Relaxed crystal structures

InV2O5 (Cmcm), relaxed in r2SCAN:
{"group": "Cmcm", "cell": {"a": 3.652, "b": 9.983, "c": 10.599}, "sites": [["In", "4c", 0, 0.188, 0.25], ["V", "8f", 0, 0.1319, 0.5579], ["O", "4c", 0, 0.7875, 0.25], ["O", "8f", 0, 0.0453, 0.107], ["O", "8f", 0, 0.3167, 0.0582]]}

TiVI6 (P-31m), relaxed in r2SCAN:
{"group": "P-31m", "cell": {"a": 7.34, "c": 6.61}, "sites": [["Ti", "1a", 0, 0, 0], ["V", "1b", 0, 0, 0.5], ["I", "6k", 0.3046, 0, 0.2462]]}

TiVI6 (R3), relaxed in r2SCAN:
{"group": "R3", "cell": {"a": 7.081, "c": 20.703}, "sites": [["Ti", "3a", 0, 0, 0.3333], ["V", "3a", 0, 0, 0.6664], ["I", "9b", 0.3533, -0.0052, 0.0773], ["I", "9b", 0.6419, -0.0061, 0.9225]]}

Fe4Ti2O9 (Cc), relaxed in r2SCAN:
{"group": "Cc", "cell": {"a": 9.646, "b": 5.051, "c": 12.63, "beta": 95.15}, "sites": [["Fe", "4a", 0, -0.0041, 0], ["Fe", "4a", 0.0569, -0.0076, 0.2385], ["Fe", "4a", 0.1582, 0.4783, 0.8271], ["Fe", "4a", 0.3356, -0.006, 0.6655], ["Ti", "4a", 0.223, 0.5006, 0.5679], ["Ti", "4a", 0.3863, 0.005, 0.4007], ["O", "4a", 0.017, 0.1904, 0.8694], ["O", "4a", 0.0796, 0.3611, 0.4724], ["O", "4a", 0.1473, 0.1757, 0.0987], ["O", "4a", 0.1961, 0.305, 0.6905], ["O", "4a", 0.2456, 0.1472, 0.3063], ["O", "4a", 0.305, 0.3287, 0.9304], ["O", "4a", 0.3565, 0.1849, 0.5286], ["O", "4a", 0.4118, 0.3552, 0.1347], ["O", "4a", 0.475, 0.1453, 0.7682]]}

Fe4Ti2O9 (P-3), relaxed in r2SCAN:
{"group": "P-3", "cell": {"a": 5.056, "c": 13.799}, "sites": [["Fe", "2d", "1/3", "2/3", 0.0174], ["Ti", "2c", 0, 0, 0.1496], ["Ti", "2d", "1/3", "2/3", 0.8149], ["Fe", "2c", 0, 0, 0.3589], ["Fe", "2d", "1/3", "2/3", 0.317], ["Fe", "2d", "1/3", "2/3", 0.5232], ["O", "6g", 0.3479, 0.3178, 0.0868], ["O", "6g", 0.3173, 0.0122, 0.2466], ["O", "6g", 0.0246, 0.6624, 0.4164]]}

Sr2VCl6 (P21/c), relaxed in r2SCAN:
{"group": "P2_1/c", "cell": {"a": 6.512, "b": 7.52, "c": 11.238, "beta": 124.14}, "sites": [["Sr", "4e", 0.2832, 0.1086, 0.7461], ["V", "2a", 0, 0, 0], ["Cl", "4e", 0.1366, 0.029, 0.2523], ["Cl", "4e", 0.2117, 0.7032, 0.0563], ["Cl", "4e", 0.374, 0.1651, 0.0553]]}

Sr2VCl6 (P321), relaxed in r2SCAN:
{"group": "P321", "cell": {"a": 11.683, "c": 6.581}, "sites": [["Sr", "3e", 0.3635, 0, 0], ["Sr", "3f", 0.6973, 0, 0.5], ["V", "1a", 0, 0, 0], ["V", "2d", "1/3", "2/3", 0.4953], ["Cl", "6g", 0.1148, 0.9127, 0.7824], ["Cl", "6g", 0.4186, 0.5518, 0.7189], ["Cl", "6g", 0.238, 0.7721, 0.2717]]}
